Relaxed surfaces of W4B4Ba (I-42m)

Miller indices refer to the conventional cell with roughly a = 4.4 Å, c = 30.2 Å. A slab's termination, or an adsorbate's site, needn't be the most stable one. Unless it was free, the lattice is the bulk crystal's, which may come from another functional.

A (001) slab (8 B, 2 Ba and 8 W atoms, net moment 0.4 μB), relaxed in r2SCAN:
18
Lattice="4.3926 0 0 0 4.3926 0 0 0 27.7" pbc="T T F"
Ba 0 0 7.981
W 2.196 0 10.573
W 0 2.196 10.572
B 0 0 11.095
B 2.196 2.196 11.178
B 3.297 1.095 12.224
B 1.095 3.297 12.224
W 1.095 1.095 12.988
W 3.298 3.298 12.988
W 3.298 1.095 14.712
W 1.095 3.298 14.712
B 1.095 1.095 15.476
B 3.297 3.297 15.476
B 2.196 2.196 16.522
B 0 0 16.605
W 2.196 0 17.128
W 0 2.196 17.127
Ba 0 0 19.719
